Relaxed structures from a DFT study of interstitial H in amorphous Ga-Zn oxide (Ga:Zn = 1:1)

They can include metastable forms and reference structures, such as a clean host or a free molecule. Learned potentials proposed many of the starting structures, and made any amorphous part.

A periodic cell (Ga36HO90Zn36, charge +1), relaxed in HSE06:
163
Lattice="12.6413 0 0 0 12.6413 0 0 0 12.6413" pbc="T T T"
Zn 2.709 6.322 -0.001
O 11.409 1.472 0.081
O 7.911 12.008 0.136
Ga 10.427 2.935 0.346
Zn 8.862 7.813 0.434
O 5.606 9.786 0.379
O 3.964 2.577 0.536
O 11.452 4.464 0.623
O 8.911 5.544 0.921
Ga 4.189 10.907 0.892
Ga 11.542 9.308 1.042
O 6.358 4.391 1.105
Zn 7.583 0.976 1.205
Zn 12.209 0.276 1.302
O 2.316 7.617 1.3
O 10.839 7.578 1.331
O 11.021 11.144 1.342
Zn 2.636 1.191 1.367
O 1.328 12.328 1.49
O 9.074 2.719 1.619
Zn 6.314 8.233 1.623
Zn 7.199 10.842 1.593
Ga 5.263 3.053 1.731
O 8.084 9.069 1.811
Ga 10.836 5.822 1.865
Ga 8.004 4.355 2.032
O 5.468 11.704 2.099
O 1.451 2.598 2.445
O 0.294 9.386 2.377
O 6.591 1.993 2.536
O 3.252 10.309 2.488
Ga 1.497 10.849 2.522
O 12.578 5.743 2.705
Zn 3.49 8.322 2.77
O 8.415 12.143 2.775
Zn 0.841 7.476 2.93
Ga 10.199 11.741 2.939
O 11.278 0.615 3.111
O 3.577 0.993 3.129
Ga 0.603 4.092 3.094
O 5.322 7.844 3.149
Zn 10.077 2.154 3.198
O 9.836 4.929 3.195
O 4.396 3.59 3.322
O 7.183 4.848 3.625
Zn 8.949 8.992 3.553
Ga 4.646 12.261 3.608
Ga 2.791 2.577 3.799
O 11.777 3.195 4.029
O 10.372 10.3 3.986
O 2.411 7.42 4.167
Ga 7.027 1.752 4.274
O 0.944 11.331 4.266
O 1.993 4.285 4.352
O 9.652 7.455 4.414
O 7.281 9.639 4.445
Zn 12.179 9.953 4.426
Ga 5.614 4.371 4.49
Zn 7.652 11.464 4.474
Zn 12.488 1.377 4.59
O 8.843 1.734 4.64
Zn 8.416 5.976 4.571
O 6.159 0.144 4.759
Ga 10.713 4.517 4.754
Ga 6.119 8.297 4.757
Ga 2.879 5.804 4.89
O 12.576 8.22 5.099
O 1.842 1.5 5.199
O 3.808 11.671 5.25
O 4.631 5.58 5.426
Ga 2.025 12.24 5.418
O 6.319 2.947 5.464
O 7.143 6.982 5.681
Ga 10.907 7.64 5.71
O 11.548 5.775 5.757
O 9.256 4.403 5.984
O 8.821 11.798 5.975
Ga 9.576 0.81 6.091
O 11.38 0.918 6.132
Zn 1.547 8.13 6.208
O 4.974 8.431 6.162
Zn 5.249 12.632 6.439
O 2.078 6.131 6.557
Zn 4.104 10.014 6.558
O 10.788 9.4 6.748
Zn 7.711 3.284 6.788
Zn 5.362 6.689 7.005
Zn 0.246 5.805 7.138
O 2.305 9.681 7.061
Ga 9.262 10.425 7.085
O 1.387 12.358 7.146
Zn 2.535 1.913 7.171
Ga 8.084 7.494 7.219
O 9.836 6.976 7.261
O 8.735 1.742 7.448
O 3.537 3.555 7.4
Ga 10.163 5.173 7.457
O 7.892 9.265 7.571
Zn 12.405 0.92 7.731
O 4.303 0.978 7.774
O 5.294 11.073 7.823
Ga 2.979 5.165 7.898
O 11.756 4.389 8.035
O 0.269 7.587 8.041
H 8.341 1.367 8.262
O 6.981 6.528 8.317
Ga 11.758 9.006 8.287
Ga 1.67 10.908 8.258
O 1.08 2.129 8.404
O 6.608 3.516 8.399
Zn 4.846 2.8 8.648
O 4.193 6.327 8.554
O 9.523 11.281 8.655
Zn 6.395 9.698 8.753
O 9.199 4.535 8.894
O 0.112 10.397 9.006
Ga 4.455 12.242 9.026
Ga 0.501 3.673 9.064
Ga 7.387 4.973 9.139
O 1.602 5.117 9.131
O 11.145 1.358 9.325
Zn 10.41 3.192 9.627
O 2.861 11.514 9.578
Ga 9.842 0.103 9.687
O 10.702 8.687 9.707
Zn 0.983 6.94 9.762
O 8.26 0.949 10.037
O 5.282 8.538 10.054
Ga 4.104 7.133 10.194
Zn 9.336 9.94 10.212
O 5.401 0.017 10.482
O 4.157 2.584 10.465
O 7.386 10.14 10.504
O 12.326 3.405 10.702
O 2.433 7.599 10.842
Zn 12.257 10.801 10.879
Zn 12.328 1.33 11.002
Zn 7.666 2.557 11.034
O 7.285 4.725 10.971
O 10.526 11.682 11.009
Zn 7.18 12.17 10.979
O 12.327 6.454 11.152
O 0.74 12.4 11.219
O 9.488 6.83 11.303
Ga 11.052 7.832 11.308
Ga 2.433 11.821 11.416
O 9.504 3.417 11.45
Ga 6.293 8.982 11.513
Zn 3.373 3.854 11.629
O 4.319 5.8 11.558
Ga 4.82 1.386 11.739
Ga 8.945 5.206 11.719
Ga 0.048 4.815 11.909
O 12.524 9.175 12.052
O 9.956 9.273 12.239
O 6.524 1.787 12.341
O 1.794 4.671 12.348
Zn 6.081 5.637 12.309
O 2.849 10.309 12.332
Zn 1.774 8.755 12.384
O 3.67 0.054 12.541
O 6.822 7.47 12.492
Zn 9.62 11.221 12.63

A periodic cell (Ga36HO90Zn36, charge -1), relaxed in r2SCAN:
163
Lattice="12.6413 0 0 0 12.6413 0 0 0 12.6413" pbc="T T T"
Zn 2.676 6.332 0.041
O 11.308 1.446 0.051
O 7.941 12.057 0.124
Ga 10.388 2.958 0.285
O 5.64 9.839 0.361
Zn 8.878 7.845 0.48
O 3.943 2.618 0.619
O 11.412 4.494 0.581
O 8.872 5.615 0.939
Ga 4.203 10.922 0.93
Ga 11.528 9.343 1.044
Zn 12.25 0.298 1.219
Zn 7.654 1.064 1.168
O 6.343 4.458 1.163
O 2.366 7.638 1.332
O 11.051 11.212 1.284
Zn 2.648 1.213 1.41
O 10.818 7.618 1.413
O 1.351 12.364 1.528
O 9.057 2.744 1.591
Zn 6.307 8.287 1.631
Zn 7.239 10.901 1.565
Ga 5.295 3.071 1.775
Ga 10.874 5.846 1.849
O 8.078 9.112 1.836
Ga 8.02 4.382 2.05
O 5.489 11.696 2.133
O 0.311 9.422 2.358
O 6.626 2.011 2.549
O 1.531 2.618 2.466
O 3.26 10.319 2.525
Ga 1.505 10.87 2.54
O 0.029 5.79 2.607
O 8.436 12.182 2.721
Zn 3.503 8.345 2.794
Ga 10.223 11.809 2.882
O 11.316 0.681 3.043
O 3.614 0.998 3.147
Zn 10.174 2.289 3.145
Ga 0.699 4.151 3.053
O 9.928 4.886 3.145
Zn 0.787 7.556 3.078
O 5.35 7.914 3.181
O 4.487 3.579 3.428
Zn 8.995 8.997 3.542
O 7.254 4.771 3.698
Ga 4.707 12.296 3.663
Ga 2.869 2.597 3.842
O 10.417 10.326 3.887
O 11.902 3.224 3.977
O 2.454 7.451 4.22
Ga 7.094 1.8 4.295
O 0.977 11.414 4.285
O 2.059 4.33 4.352
O 9.694 7.447 4.376
Zn 7.667 11.511 4.405
Zn 12.6 1.375 4.478
O 8.921 1.768 4.529
Zn 12.175 10.114 4.507
Ga 5.713 4.329 4.633
Zn 8.522 5.887 4.642
O 7.396 9.664 4.558
O 6.207 0.175 4.735
Ga 10.893 4.592 4.711
Ga 6.196 8.325 4.78
Ga 2.95 5.826 4.929
O 0.01 8.355 5.039
O 1.918 1.538 5.218
O 3.877 11.701 5.301
O 4.7 5.589 5.479
O 11.853 5.926 5.466
Ga 2.103 12.274 5.458
O 6.388 2.889 5.615
O 7.213 6.984 5.642
Ga 10.992 7.638 5.629
O 8.956 11.836 5.81
O 9.457 4.462 5.854
Ga 9.703 0.887 5.952
O 11.521 0.865 6.009
Zn 1.612 8.166 6.179
O 5.029 8.454 6.183
Zn 4.159 10.069 6.532
Zn 5.516 0.093 6.611
O 2.15 6.167 6.596
O 10.788 9.407 6.681
Zn 5.384 6.717 7.031
Ga 9.236 10.446 6.954
Zn 0.268 5.848 7.056
O 2.357 9.697 7.059
Zn 2.533 1.94 7.169
O 9.932 6.913 7.21
Ga 8.169 7.455 7.182
O 1.386 12.366 7.158
Zn 7.231 2.255 7.325
O 3.596 3.577 7.433
H 6.809 0.629 7.461
O 9.085 1.681 7.478
Ga 10.109 5.066 7.456
O 7.947 9.226 7.571
Zn 12.404 0.975 7.688
O 4.159 0.947 7.832
O 11.805 4.457 7.866
O 5.269 11.024 7.899
Ga 2.99 5.173 7.958
O 0.278 7.609 8.003
O 7.03 6.418 8.214
Ga 11.734 9 8.241
O 1.055 2.206 8.343
Ga 1.681 10.91 8.256
O 9.413 11.402 8.499
O 4.246 6.31 8.603
Zn 6.435 9.694 8.742
Zn 4.676 2.71 8.797
Ga 9.42 0.529 8.933
O 6.566 3.254 8.861
O 9.178 4.483 8.909
Ga 0.426 3.714 9.045
O 0.116 10.368 8.965
Ga 7.368 4.9 9.119
Ga 4.417 12.215 9.067
O 11.086 1.375 9.237
O 1.605 5.123 9.177
O 2.818 11.493 9.639
Zn 10.377 3.182 9.748
Zn 0.987 6.974 9.735
O 10.646 8.788 9.671
O 5.34 8.507 10.06
Zn 9.391 10.213 10.097
O 8.233 0.993 10.199
Ga 4.113 7.138 10.236
O 5.382 0.034 10.515
O 7.42 10.174 10.482
O 3.983 2.53 10.573
O 12.153 3.58 10.622
O 2.431 7.633 10.833
Zn 12.252 10.67 10.845
Zn 11.733 0.722 10.946
Zn 7.447 2.632 10.888
O 10.581 11.688 10.882
O 7.221 4.859 10.971
Zn 7.194 12.185 10.974
O 12.293 6.545 11.102
O 9.459 6.878 11.305
Ga 11 7.907 11.27
O 0.658 12.285 11.338
O 9.378 3.461 11.467
Ga 6.344 9.011 11.509
Ga 2.379 11.806 11.478
O 4.277 5.798 11.607
Zn 3.268 3.837 11.723
Ga 8.884 5.261 11.737
Ga 4.788 1.374 11.804
Ga 12.616 4.891 11.845
O 12.541 9.136 12.064
O 9.993 9.306 12.294
O 6.471 1.876 12.376
O 1.709 4.715 12.372
Zn 6.043 5.682 12.358
Zn 1.778 8.749 12.425
O 2.866 10.296 12.377
O 6.823 7.503 12.525
Zn 9.677 11.321 12.523
O 3.647 0.053 12.595

A periodic cell (Ga36HO90Zn36, charge -1), relaxed in HSE06:
163
Lattice="12.6413 0 0 0 12.6413 0 0 0 12.6413" pbc="T T T"
Zn 2.672 6.336 0.009
O 11.324 1.466 0.06
O 7.945 12.06 0.138
Ga 10.386 2.964 0.284
O 5.639 9.836 0.362
Zn 8.888 7.846 0.481
O 3.954 2.612 0.625
O 11.407 4.5 0.57
O 8.871 5.612 0.935
Ga 4.204 10.917 0.922
Ga 11.53 9.346 1.041
Zn 7.641 1.072 1.161
O 6.346 4.455 1.163
Zn 12.235 0.309 1.252
O 2.349 7.628 1.322
O 11.047 11.21 1.304
Zn 2.649 1.205 1.411
O 10.837 7.613 1.405
O 1.341 12.36 1.512
O 9.064 2.753 1.595
Zn 6.323 8.298 1.63
Zn 7.239 10.906 1.578
Ga 5.296 3.076 1.78
Ga 10.88 5.844 1.842
O 8.088 9.113 1.834
Ga 8.021 4.387 2.048
O 5.474 11.684 2.139
O 0.31 9.427 2.361
O 1.531 2.62 2.464
O 3.249 10.301 2.496
Ga 1.51 10.875 2.53
O 6.623 2.011 2.551
O 0.026 5.771 2.606
O 8.435 12.17 2.739
Zn 3.507 8.335 2.787
Ga 10.217 11.804 2.896
Zn 0.825 7.536 3.005
O 11.303 0.679 3.057
O 3.608 0.995 3.149
Ga 0.699 4.141 3.059
O 9.931 4.899 3.139
Zn 10.159 2.285 3.159
O 5.352 7.901 3.167
O 4.487 3.57 3.429
Zn 8.991 9.006 3.555
O 7.251 4.772 3.692
Ga 4.71 12.304 3.663
Ga 2.864 2.593 3.835
O 10.418 10.33 3.902
O 11.896 3.232 3.979
O 2.448 7.434 4.197
Ga 7.091 1.797 4.294
O 2.065 4.326 4.341
O 0.992 11.413 4.271
O 9.684 7.452 4.39
Zn 7.669 11.511 4.431
Zn 12.585 1.39 4.503
O 8.911 1.751 4.541
O 7.364 9.666 4.524
Zn 12.196 10.089 4.457
Ga 5.711 4.327 4.626
Zn 8.515 5.887 4.649
O 6.202 0.178 4.734
Ga 10.896 4.612 4.7
Ga 6.185 8.32 4.769
Ga 2.945 5.824 4.923
O 0.002 8.359 5.068
O 1.919 1.536 5.214
O 3.874 11.701 5.29
O 4.692 5.579 5.471
O 11.839 5.932 5.481
Ga 2.103 12.273 5.45
O 6.392 2.893 5.606
O 7.205 6.992 5.641
Ga 10.985 7.646 5.635
O 9.465 4.466 5.842
O 8.954 11.824 5.835
Ga 9.695 0.875 5.964
O 11.508 0.866 6.021
Zn 1.606 8.169 6.179
O 5.017 8.451 6.162
Zn 4.161 10.068 6.54
Zn 5.507 0.099 6.609
O 2.145 6.165 6.585
O 10.771 9.39 6.71
Zn 5.377 6.719 7.019
Ga 9.241 10.441 6.98
Zn 0.26 5.859 7.064
O 2.362 9.695 7.063
O 1.39 12.36 7.149
Zn 2.534 1.943 7.172
O 9.914 6.906 7.208
Ga 8.159 7.457 7.181
Zn 7.235 2.268 7.325
Ga 10.107 5.067 7.445
H 6.81 0.631 7.462
O 9.079 1.664 7.484
O 3.587 3.583 7.452
O 7.938 9.226 7.568
Zn 12.399 0.966 7.698
O 4.161 0.951 7.837
O 11.797 4.46 7.867
Ga 2.985 5.184 7.949
O 5.27 11.028 7.901
O 0.279 7.607 8.02
O 7.023 6.41 8.204
Ga 11.739 8.996 8.248
Ga 1.685 10.911 8.25
O 1.044 2.213 8.327
O 9.415 11.4 8.517
O 4.231 6.326 8.595
Zn 4.673 2.717 8.807
Zn 6.442 9.706 8.755
Ga 9.418 0.526 8.942
O 6.565 3.264 8.862
O 9.174 4.477 8.892
Ga 0.423 3.717 9.034
O 0.123 10.366 8.955
Ga 7.375 4.903 9.116
Ga 4.421 12.219 9.065
O 11.079 1.37 9.249
O 1.596 5.126 9.155
O 2.825 11.496 9.627
Zn 10.382 3.19 9.744
Zn 0.991 6.967 9.745
O 10.668 8.793 9.69
O 5.345 8.504 10.069
Zn 9.399 10.208 10.109
O 8.232 0.99 10.201
Ga 4.122 7.137 10.233
O 5.377 0.029 10.518
O 7.422 10.174 10.495
O 3.981 2.526 10.582
O 12.157 3.594 10.61
O 2.443 7.622 10.841
Zn 12.254 10.672 10.835
Zn 7.449 2.633 10.881
O 10.581 11.687 10.899
Zn 11.735 0.719 10.962
O 7.235 4.87 10.965
Zn 7.19 12.192 10.988
O 12.308 6.551 11.124
O 9.48 6.873 11.314
Ga 11.012 7.906 11.282
O 0.673 12.283 11.303
O 9.383 3.467 11.466
Ga 6.346 9.011 11.514
Ga 2.386 11.809 11.465
O 4.289 5.801 11.603
Zn 3.276 3.83 11.743
Ga 8.891 5.264 11.738
Ga 4.786 1.37 11.802
Ga 12.618 4.887 11.844
O 12.546 9.146 12.07
O 10.006 9.306 12.302
O 6.468 1.872 12.363
O 1.708 4.712 12.365
Zn 6.056 5.684 12.354
Zn 1.785 8.762 12.42
O 2.878 10.301 12.357
O 6.829 7.508 12.522
Zn 9.682 11.321 12.539
O 3.646 0.053 12.589

A periodic cell (Ga36HO90Zn36, charge -1), relaxed in r2SCAN:
163
Lattice="12.6413 0 0 0 12.6413 0 0 0 12.6413" pbc="T T T"
O 6.409 1.768 0.004
Zn 2.797 6.292 0.04
O 11.217 1.356 0.051
O 8.002 12 0.124
Ga 10.443 2.955 0.27
O 5.606 9.809 0.354
O 3.889 2.584 0.5
Zn 8.865 7.823 0.498
O 11.509 4.433 0.756
O 8.897 5.584 0.947
Ga 4.149 10.873 0.923
Ga 11.566 9.249 1.049
Zn 12.274 0.217 1.113
O 6.371 4.373 1.06
Zn 7.749 0.978 1.246
O 2.613 7.68 1.205
O 11.109 11.133 1.295
Zn 2.578 1.19 1.394
O 10.778 7.575 1.469
Zn 7.239 10.849 1.534
O 9.075 2.72 1.564
Ga 5.347 2.924 1.608
Zn 6.257 8.262 1.622
O 1.31 12.315 1.684
O 8.05 9.063 1.846
Ga 10.825 5.814 1.932
Ga 8.007 4.335 2.02
O 5.501 11.663 2.089
O 0.372 9.27 2.296
O 1.484 2.62 2.403
O 6.649 1.971 2.568
O 3.235 10.332 2.554
Ga 1.424 10.766 2.628
O 8.506 12.13 2.725
O 12.58 5.797 2.784
Zn 3.473 8.327 2.809
Ga 10.301 11.695 2.904
O 11.339 0.584 3.109
O 3.635 0.977 3.11
Zn 10.151 2.114 3.065
Ga 0.623 4.117 3.056
O 4.432 3.556 3.23
O 9.813 4.872 3.219
O 5.333 7.904 3.197
Zn 0.663 7.565 3.267
Zn 9.018 8.96 3.534
O 7.151 4.863 3.594
Ga 4.697 12.236 3.598
Ga 2.836 2.576 3.764
O 11.808 3.172 3.939
O 10.487 10.204 3.885
O 2.408 7.412 4.196
Ga 7.037 1.763 4.3
O 2.017 4.269 4.33
Ga 5.592 4.339 4.444
O 9.698 7.383 4.366
O 0.914 11.207 4.42
Zn 7.705 11.467 4.395
Zn 12.569 1.367 4.513
O 8.872 1.845 4.513
O 7.41 9.632 4.541
Zn 8.414 5.929 4.552
O 6.219 0.117 4.788
Ga 10.704 4.393 4.762
Ga 6.175 8.334 4.777
Ga 2.861 5.794 4.909
Zn 12.015 10.114 5.02
O 1.849 1.47 5.109
O 12.578 8.225 5.161
O 3.89 11.613 5.221
O 4.618 5.529 5.449
Ga 2.111 12.239 5.352
O 6.29 2.94 5.476
Ga 11.003 7.39 5.607
O 11.661 5.621 5.736
O 7.192 6.984 5.674
O 9.059 11.841 5.737
Ga 9.623 0.929 5.933
O 9.207 4.423 5.956
O 11.41 1.19 6.088
O 5.047 8.438 6.207
Zn 1.477 7.995 6.439
Zn 5.282 12.578 6.475
O 2.022 6.033 6.581
Zn 4.058 9.97 6.553
Zn 7.711 3.248 6.809
O 10.932 9.727 6.778
Zn 5.407 6.66 6.998
O 2.295 9.586 7.138
Ga 9.299 10.617 7.063
O 1.847 12.379 7.143
O 9.928 7.026 7.179
Ga 8.16 7.584 7.165
Zn 2.46 1.674 7.345
O 8.695 1.658 7.334
Zn 0.236 5.451 7.349
Ga 10.1 5.164 7.441
O 3.439 3.384 7.547
O 8.01 9.356 7.539
Zn 11.871 2.062 7.703
O 4.477 0.942 7.892
O 11.544 4.119 7.944
Ga 2.968 5.069 7.9
O 5.274 10.998 7.86
O 0.161 7.469 8.043
O 6.549 3.799 8.234
O 7.01 6.743 8.333
Ga 11.776 9.001 8.281
Ga 1.721 10.939 8.265
O 0.95 2.098 8.454
O 4.2 6.251 8.518
Zn 4.966 2.771 8.606
O 9.141 11.647 8.57
Zn 6.449 9.647 8.724
Ga 9.094 0.82 8.944
O 9.168 4.765 8.957
O 1.486 5.039 9.05
O 0.212 10.318 9.031
Ga 7.367 5.144 9.129
Ga 4.501 12.167 9.113
O 10.757 1.587 9.321
O 2.828 11.581 9.65
O 10.601 8.835 9.652
Ga 1.185 3.309 9.765
Zn 10.601 3.558 9.767
Zn 0.929 6.864 9.791
O 5.283 8.518 10.033
Zn 9.361 10.305 10.04
Ga 4.085 7.116 10.143
O 7.859 1.174 10.201
O 7.401 10.144 10.479
O 4.892 2.709 10.573
H 2.415 2.758 10.611
O 2.413 7.596 10.749
O 5.328 12.465 10.679
O 12.319 3.532 10.795
Zn 11.598 0.724 10.86
Zn 12.28 10.661 10.888
O 10.592 11.639 10.881
Zn 7.036 2.74 11.018
O 7.207 4.794 10.957
Zn 7.205 12.161 11.015
O 12.188 6.479 11.125
Ga 10.94 7.907 11.24
O 9.366 6.918 11.303
O 0.598 12.338 11.411
O 9.533 3.568 11.457
O 4.318 5.75 11.485
Ga 6.298 8.989 11.49
Ga 2.328 11.815 11.47
Zn 3.479 3.824 11.604
Ga 8.889 5.263 11.728
Ga 4.811 1.277 11.842
Ga 0.023 4.906 11.992
O 12.555 9.079 12.037
O 1.8 4.75 12.332
Zn 6.038 5.68 12.344
O 10.023 9.261 12.336
O 2.825 10.298 12.346
Zn 1.804 8.7 12.381
O 6.78 7.484 12.517
Zn 9.728 11.244 12.546
O 3.553 0.063 12.616

A periodic cell (Ga36HO90Zn36, charge -1), relaxed in HSE06:
163
Lattice="12.6413 0 0 0 12.6413 0 0 0 12.6413" pbc="T T T"
Zn 2.799 6.296 0.009
O 11.242 1.379 0.065
O 8.004 12.001 0.136
Ga 10.445 2.965 0.272
O 5.604 9.806 0.353
O 3.894 2.581 0.503
Zn 8.877 7.823 0.501
O 11.511 4.441 0.749
O 8.898 5.577 0.943
Ga 4.143 10.86 0.926
Ga 11.57 9.25 1.047
O 6.366 4.375 1.059
Zn 12.245 0.234 1.176
Zn 7.74 0.986 1.24
O 2.597 7.67 1.189
O 11.096 11.13 1.317
Zn 2.576 1.178 1.393
O 10.79 7.569 1.462
Zn 7.235 10.852 1.542
O 9.081 2.728 1.568
Ga 5.345 2.93 1.608
Zn 6.27 8.268 1.619
O 1.299 12.308 1.672
O 8.057 9.065 1.847
Ga 10.832 5.812 1.929
Ga 8.002 4.338 2.009
O 5.483 11.647 2.098
O 0.359 9.275 2.306
O 1.48 2.625 2.405
O 3.218 10.312 2.535
O 6.642 1.973 2.566
Ga 1.421 10.765 2.623
O 8.493 12.126 2.739
O 12.576 5.784 2.791
Zn 3.466 8.306 2.792
Ga 10.283 11.695 2.915
O 11.319 0.587 3.118
O 3.628 0.976 3.111
Zn 10.14 2.128 3.084
Ga 0.622 4.113 3.069
O 4.434 3.546 3.234
O 9.822 4.879 3.218
O 5.331 7.897 3.183
Zn 0.658 7.56 3.266
Zn 9.008 8.967 3.549
O 7.152 4.862 3.582
Ga 4.703 12.252 3.6
Ga 2.831 2.573 3.756
O 10.469 10.221 3.912
O 11.804 3.178 3.954
O 2.403 7.391 4.178
Ga 7.035 1.765 4.294
O 2.024 4.264 4.326
Ga 5.596 4.34 4.434
O 9.695 7.386 4.372
O 0.919 11.213 4.413
Zn 7.7 11.471 4.417
Zn 12.558 1.373 4.534
O 8.864 1.829 4.524
O 7.381 9.637 4.519
Zn 8.413 5.926 4.553
O 6.211 0.129 4.787
Ga 10.712 4.417 4.759
Ga 6.163 8.33 4.761
Ga 2.861 5.789 4.906
Zn 12.02 10.111 5.01
O 1.85 1.464 5.102
O 12.572 8.226 5.169
O 3.89 11.616 5.212
Ga 2.114 12.238 5.349
O 4.617 5.524 5.436
O 6.306 2.952 5.465
Ga 10.995 7.399 5.614
O 11.654 5.635 5.745
O 7.191 6.996 5.66
O 9.043 11.837 5.763
Ga 9.618 0.918 5.942
O 9.215 4.426 5.951
O 11.401 1.176 6.099
O 5.038 8.436 6.187
Zn 1.469 7.993 6.45
Zn 5.272 12.568 6.475
O 2.024 6.029 6.575
Zn 4.059 9.965 6.56
Zn 7.717 3.233 6.812
O 10.929 9.715 6.787
Zn 5.397 6.667 6.988
O 2.296 9.586 7.14
Ga 9.306 10.608 7.076
O 1.851 12.372 7.137
O 9.916 7.024 7.172
Ga 8.151 7.582 7.155
O 8.705 1.649 7.345
Zn 2.46 1.676 7.343
Ga 10.099 5.166 7.434
Zn 0.234 5.454 7.353
O 8.011 9.351 7.539
O 3.441 3.392 7.558
Zn 11.863 2.054 7.715
O 4.473 0.941 7.889
O 11.538 4.12 7.933
Ga 2.966 5.075 7.897
O 5.275 11.002 7.861
O 0.161 7.472 8.049
O 6.573 3.769 8.258
O 7.008 6.717 8.308
Ga 11.778 9.001 8.285
Ga 1.723 10.939 8.262
O 0.951 2.112 8.44
O 4.192 6.26 8.511
Zn 4.964 2.771 8.606
O 9.157 11.639 8.577
Zn 6.462 9.664 8.736
Ga 9.101 0.81 8.953
O 9.175 4.772 8.952
O 1.487 5.042 9.041
O 0.214 10.318 9.019
Ga 7.378 5.136 9.124
Ga 4.501 12.172 9.109
O 10.756 1.581 9.332
O 2.838 11.573 9.639
O 10.617 8.836 9.664
Ga 1.185 3.316 9.754
Zn 10.603 3.557 9.763
Zn 0.936 6.862 9.796
O 5.297 8.509 10.036
Zn 9.37 10.3 10.05
Ga 4.096 7.116 10.138
O 7.866 1.167 10.202
O 7.403 10.146 10.49
O 4.885 2.704 10.576
H 2.419 2.752 10.59
O 2.427 7.591 10.748
O 5.325 12.477 10.671
O 12.326 3.547 10.783
Zn 11.605 0.721 10.881
Zn 12.28 10.666 10.878
O 10.588 11.642 10.897
Zn 7.015 2.733 10.998
O 7.221 4.796 10.95
Zn 7.199 12.17 11.03
O 12.205 6.489 11.14
Ga 10.951 7.908 11.25
O 9.386 6.915 11.313
O 0.615 12.332 11.365
O 9.552 3.581 11.459
O 4.329 5.754 11.476
Ga 6.3 8.989 11.494
Ga 2.336 11.818 11.457
Zn 3.475 3.821 11.613
Ga 8.896 5.265 11.727
Ga 4.806 1.278 11.845
Ga 0.026 4.906 11.988
O 12.557 9.09 12.042
O 1.799 4.75 12.325
Zn 6.05 5.682 12.331
O 10.034 9.26 12.341
O 2.837 10.306 12.331
Zn 1.811 8.712 12.375
O 6.787 7.488 12.513
O 3.549 0.067 12.604
O 6.405 1.769 12.639
Zn 9.732 11.242 12.559
